Relaxed surfaces of GaFeO3 (C2/m)

Miller indices refer to the conventional cell with roughly a = 12.3 Å, b = 3.1 Å, c = 5.8 Å, beta = 103.8°. A slab's termination, or an adsorbate's site, needn't be the most stable one. Unless it was free, the lattice is the bulk crystal's, which may come from another functional.

A (100) slab with OH added as an adsorbate (8 Fe, 8 Ga, 1 H and 25 O atoms, net moment 1 μB), relaxed in r2SCAN with the first 26 atoms held:
42
Lattice="5.8513 0 0 0.0141 6.1453 0 0 0 24.374" pbc="T T F"
O 0.178 0.001 5.914
O 0.185 3.073 5.914
O 2.73 3.072 5.899
O 2.737 6.145 5.899
Fe 1.456 1.536 6.153
Fe 1.463 4.609 6.153
Ga 4.373 0.001 6.747
Ga 4.38 3.073 6.747
O 4.368 1.537 7.806
O 4.375 4.61 7.806
O 1.478 1.534 8.074
O 1.485 4.607 8.074
Ga 1.474 3.071 9.093
Ga 1.481 6.144 9.093
Fe 4.469 1.537 9.779
Fe 4.476 4.61 9.779
O 5.689 3.07 9.917
O 5.696 6.142 9.917
O 3.056 0.001 10.014
O 3.063 3.074 10.014
O 4.262 1.515 11.86
O 4.269 4.588 11.86
O 1.637 1.519 11.957
O 1.644 4.592 11.957
Fe 2.857 3.052 12.095
Fe 2.864 6.124 12.095
Ga 5.852 1.518 12.755
Ga 5.859 4.592 12.755
O 5.837 6.128 13.746
O 5.845 3.055 13.794
O 2.957 3.052 14.025
O 2.985 6.125 14.124
Ga 2.973 1.573 15.2
Ga 2.981 4.532 15.2
Fe 0.112 3.054 15.673
Fe 0.019 6.126 15.663
O 1.192 1.367 15.839
O 1.198 4.738 15.836
O 4.705 1.401 15.949
O 4.711 4.707 15.952
O 2.842 3.053 16.593
H 3.512 3.052 17.279

A (100) slab with OH added as an adsorbate (8 Fe, 8 Ga, 1 H and 25 O atoms, net moment 0.3 μB), relaxed in r2SCAN with the first 26 atoms held:
42
Lattice="5.8513 0 0 0.0141 6.1453 0 0 0 24.374" pbc="T T F"
O 0.178 0.001 5.914
O 0.185 3.073 5.914
O 2.73 3.072 5.899
O 2.737 6.145 5.899
Fe 1.456 1.536 6.153
Fe 1.463 4.609 6.153
Ga 4.373 0.001 6.747
Ga 4.38 3.073 6.747
O 4.368 1.537 7.806
O 4.375 4.61 7.806
O 1.478 1.534 8.074
O 1.485 4.607 8.074
Ga 1.474 3.071 9.093
Ga 1.481 6.144 9.093
Fe 4.469 1.537 9.779
Fe 4.476 4.61 9.779
O 5.689 3.07 9.917
O 5.696 6.142 9.917
O 3.056 0.001 10.014
O 3.063 3.074 10.014
O 4.262 1.515 11.86
O 4.269 4.588 11.86
O 1.637 1.519 11.957
O 1.644 4.592 11.957
Fe 2.857 3.052 12.095
Fe 2.864 6.124 12.095
Ga 5.852 1.49 12.813
Ga 5.857 4.62 12.815
O 5.848 3.054 13.774
O 5.856 6.129 13.908
O 2.968 3.048 14.023
O 2.971 6.129 14.064
Ga 2.956 1.531 15.082
Ga 2.954 4.575 15.069
Fe 0.025 3.061 15.687
O 1.293 1.612 15.884
O 4.602 1.569 15.944
O 1.292 4.545 15.886
O 4.6 4.497 15.896
Fe 0.039 6.119 15.908
O 0.034 6.107 17.699
H 5.327 0.701 18.002

A (100) slab (8 Fe, 8 Ga and 24 O atoms), relaxed in HSE06+D4 with the first 26 atoms held:
40
Lattice="5.8513 0 0 0.0141 6.1453 0 0 0 24.374" pbc="T T F"
O 0.178 0.001 5.914
O 0.185 3.073 5.914
O 2.73 3.072 5.899
O 2.737 6.145 5.899
Fe 1.456 1.536 6.153
Fe 1.463 4.609 6.153
Ga 4.373 0.001 6.747
Ga 4.38 3.073 6.747
O 4.368 1.537 7.806
O 4.375 4.61 7.806
O 1.478 1.534 8.074
O 1.485 4.607 8.074
Ga 1.474 3.071 9.093
Ga 1.481 6.144 9.093
Fe 4.469 1.537 9.779
Fe 4.476 4.61 9.779
O 5.689 3.07 9.917
O 5.696 6.142 9.917
O 3.056 0.001 10.014
O 3.063 3.074 10.014
O 4.262 1.515 11.86
O 4.269 4.588 11.86
O 1.637 1.519 11.957
O 1.644 4.592 11.957
Fe 2.857 3.052 12.095
Fe 2.864 6.124 12.095
Ga 5.853 1.519 12.769
Ga 5.861 4.591 12.769
O 5.847 3.055 13.778
O 5.854 6.128 13.778
O 2.959 3.054 14.058
O 2.966 6.126 14.058
Ga 2.945 1.517 15.105
Ga 2.952 4.59 15.105
Fe 0.017 3.054 15.691
Fe 0.024 6.127 15.691
O 1.287 1.517 15.933
O 4.597 1.519 15.948
O 1.294 4.59 15.933
O 4.604 4.591 15.948

A (100) slab with OH added as an adsorbate (8 Fe, 8 Ga, 1 H and 25 O atoms, net moment 1 μB), relaxed in HSE06+D4 with the first 26 atoms held:
42
Lattice="5.8513 0 0 0.0141 6.1453 0 0 0 24.374" pbc="T T F"
O 0.178 0.001 5.914
O 0.185 3.073 5.914
O 2.73 3.072 5.899
O 2.737 6.145 5.899
Fe 1.456 1.536 6.153
Fe 1.463 4.609 6.153
Ga 4.373 0.001 6.747
Ga 4.38 3.073 6.747
O 4.368 1.537 7.806
O 4.375 4.61 7.806
O 1.478 1.534 8.074
O 1.485 4.607 8.074
Ga 1.474 3.071 9.093
Ga 1.481 6.144 9.093
Fe 4.469 1.537 9.779
Fe 4.476 4.61 9.779
O 5.689 3.07 9.917
O 5.696 6.142 9.917
O 3.056 0.001 10.014
O 3.063 3.074 10.014
O 4.262 1.515 11.86
O 4.269 4.588 11.86
O 1.637 1.519 11.957
O 1.644 4.592 11.957
Fe 2.857 3.052 12.095
Fe 2.864 6.124 12.095
Ga 0.004 1.496 12.788
Ga 5.859 4.616 12.791
O 5.846 3.055 13.746
O 5.857 6.13 13.878
O 2.97 3.049 14.021
O 2.978 6.128 14.026
Ga 2.957 1.515 15.049
Ga 2.95 4.589 15.043
Fe 0.032 3.067 15.64
O 1.269 4.656 15.829
Fe 0.032 6.124 15.83
O 4.621 1.448 15.894
O 1.323 1.623 15.852
O 4.569 4.485 15.871
O 0.035 6.11 17.605
H 5.204 0.612 17.868
